Relaxed point defects in AlNb2Mo2 (R-3m)

Each is one defect in a periodic cell, named by the atoms that it adds and removes. Nearby atoms may have rearranged, and its site needn't be the most stable one. Unless it was free, the lattice is the bulk crystal's, which may come from another functional.

One Nb vacancy (Al11Mo22Nb21), relaxed in r2SCAN:
54
Lattice="-2.2748 -1.3133 9.2372 -9.0991 2.6267 -4.6186 2.2748 -9.1934 -4.6186" pbc="T T T"
Al -6.818 -6.562 -9.213
Mo -6.818 -6.504 -6.339
Al -4.53 -5.248 -4.597
Al -6.818 -1.285 -4.595
Mo -6.808 -6.596 -3.627
Mo -2.25 -6.567 -3.572
Mo -6.831 1.34 -3.59
Mo -4.518 -2.6 -3.549
Nb -6.819 -3.927 -3.077
Nb -4.523 -7.884 -2.89
Nb 0.042 -7.883 -2.905
Nb -2.246 -3.948 -2.868
Nb -4.562 0.026 -2.878
Nb -9.097 0.056 -2.859
Nb 0.143 -5.321 -1.678
Nb -4.553 -5.24 -1.731
Nb -6.826 -1.312 -1.73
Nb -2.269 -1.317 -1.701
Mo -6.817 -6.556 -1.057
Mo -9.099 -2.622 -1.056
Mo -2.228 -6.548 -1.037
Mo 0.016 -2.661 -1.02
Mo -4.554 -2.619 -1.028
Mo -6.889 1.36 -1.036
Al -4.538 -7.87 -0.004
Al -0.007 -7.876 0.025
Al -6.827 -3.937 -0.029
Al -2.29 -3.928 0.015
Al -9.092 -0.025 0.018
Al -4.558 0.008 0.004
Mo -2.277 -9.192 1.042
Mo -9.096 -5.251 0.961
Mo -4.563 -5.239 1.05
Mo -2.261 -1.297 1.043
Mo -0.03 -5.219 1.059
Mo -6.81 -1.321 1.051
Nb -6.856 -6.557 1.703
Nb -2.294 -6.56 1.73
Nb -9.09 -2.627 1.698
Nb -4.551 -2.623 1.742
Nb -4.566 -7.863 2.908
Nb 0.023 -7.87 2.881
Nb -6.953 -4.002 2.931
Nb -2.282 -3.928 2.914
Nb -9.086 0.005 2.91
Nb -4.528 0.001 2.91
Mo -2.268 -9.187 3.577
Mo -4.595 -5.233 3.596
Mo -6.824 -1.35 3.59
Mo -2.197 -1.266 3.591
Al -2.275 -6.558 4.633
Al -4.518 -2.613 4.628
Mo -2.266 -3.948 5.679
Nb -2.271 -1.323 6.349

One Mo vacancy (Al11Mo21Nb22), relaxed in r2SCAN:
54
Lattice="-2.2748 -1.3133 9.2372 -9.0991 2.6267 -4.6186 2.2748 -9.1934 -4.6186" pbc="T T T"
Al -6.823 -6.568 -9.206
Nb -6.827 -6.568 -6.14
Mo -6.841 -3.9 -5.676
Al -4.528 -5.241 -4.642
Al -6.826 -1.297 -4.627
Mo -2.315 -6.584 -3.586
Mo -4.587 -2.657 -3.589
Mo -6.822 1.315 -3.56
Nb -0.001 -7.889 -2.891
Nb -4.699 -7.792 -2.937
Nb -6.826 -4.107 -2.935
Nb -2.279 -3.933 -2.908
Nb -9.094 0.006 -2.887
Nb -4.541 -0.008 -2.911
Nb -4.559 -5.257 -1.695
Nb -0.026 -5.238 -1.738
Nb -6.823 -1.347 -1.747
Nb -2.264 -1.306 -1.74
Mo -4.556 -2.637 -1.055
Mo -6.794 1.287 -1.055
Mo -2.295 -6.562 -1.05
Mo -9.09 -2.646 -1.044
Mo -0.006 -2.611 -1.048
Mo -6.825 -6.572 -0.94
Al -4.544 -7.889 -0.012
Al -0.028 -7.869 -0.024
Al -6.825 -3.936 -0.014
Al -2.262 -3.937 -0.004
Al -9.102 -0.026 -0.024
Al -4.532 -0.01 -0.016
Mo -2.231 -9.212 1.023
Mo 0.035 -5.281 1.036
Mo -6.836 -1.266 1.022
Mo -2.268 -1.313 1.031
Mo -9.104 -5.256 1.056
Mo -4.553 -5.256 1.052
Nb -6.84 -6.572 1.742
Nb -2.266 -6.577 1.708
Nb -9.105 -2.616 1.707
Nb -4.554 -2.616 1.704
Nb -4.529 -7.885 2.888
Nb 0.005 -7.896 2.924
Nb -2.261 -3.954 2.879
Nb -6.82 -3.919 2.885
Nb -9.104 0.005 2.924
Nb -4.575 0.013 2.869
Mo -2.264 -9.202 3.569
Mo -4.542 -5.247 3.578
Mo -6.829 -1.298 3.561
Mo -2.301 -1.329 3.55
Al -2.287 -6.565 4.62
Al -4.571 -2.632 4.607
Mo -2.267 -3.892 5.651
Nb -2.132 -1.23 6.303

One Al vacancy (Al10Mo22Nb22), relaxed in r2SCAN:
54
Lattice="-2.2748 -1.3133 9.2372 -9.0991 2.6267 -4.6186 2.2748 -9.1934 -4.6186" pbc="T T T"
Mo -6.806 -6.559 -9.201
Nb -6.824 -6.557 -6.375
Mo -6.843 -3.947 -5.651
Al -4.586 -5.237 -4.589
Al -6.832 -1.324 -4.618
Mo -6.859 -6.562 -3.571
Mo -2.332 -6.513 -3.558
Mo -4.546 -2.61 -3.566
Mo -6.844 1.332 -3.617
Nb -0.042 -7.845 -3.026
Nb -4.581 -7.862 -2.898
Nb -6.831 -3.949 -2.885
Nb -2.284 -3.894 -2.868
Nb -4.577 0.018 -2.924
Nb -9.071 -0.028 -2.85
Nb -4.595 -5.246 -1.706
Nb -0.009 -5.234 -1.726
Nb -6.82 -1.318 -1.704
Nb -2.283 -1.137 -1.718
Mo -6.891 -6.585 -0.967
Mo -2.297 -6.541 -1.049
Mo -9.112 -2.674 -1.037
Mo -4.528 -2.588 -1.03
Mo -0.006 -2.558 -0.975
Mo -6.783 1.339 -1.029
Al -4.56 -7.862 0.016
Al -0.016 -7.871 -0.034
Al -6.814 -3.94 0.009
Al -2.272 -3.928 0.012
Al -9.084 -0.007 0.002
Al -4.576 0.005 0.024
Mo -2.305 -9.179 0.944
Mo -9.098 -5.299 1.003
Mo 0 -5.271 1.05
Mo -6.823 -1.326 1.044
Mo -2.221 -1.291 1.007
Mo -4.547 -5.245 1.06
Nb -2.281 -6.548 1.695
Nb -9.116 -2.647 1.729
Nb -4.529 -2.623 1.732
Nb -6.776 -6.57 1.778
Nb -0.156 -7.939 2.896
Nb -6.826 -3.946 2.911
Nb -2.272 -3.925 2.928
Nb -9.081 -0.007 2.883
Nb -4.535 0.012 2.889
Nb -4.389 -7.963 2.953
Mo -4.538 -5.285 3.6
Mo -6.813 -1.319 3.571
Mo -2.256 -1.292 3.571
Al -2.283 -6.528 4.649
Al -4.539 -2.618 4.621
Mo -2.277 -3.906 5.68
Nb -2.292 -1.291 6.38
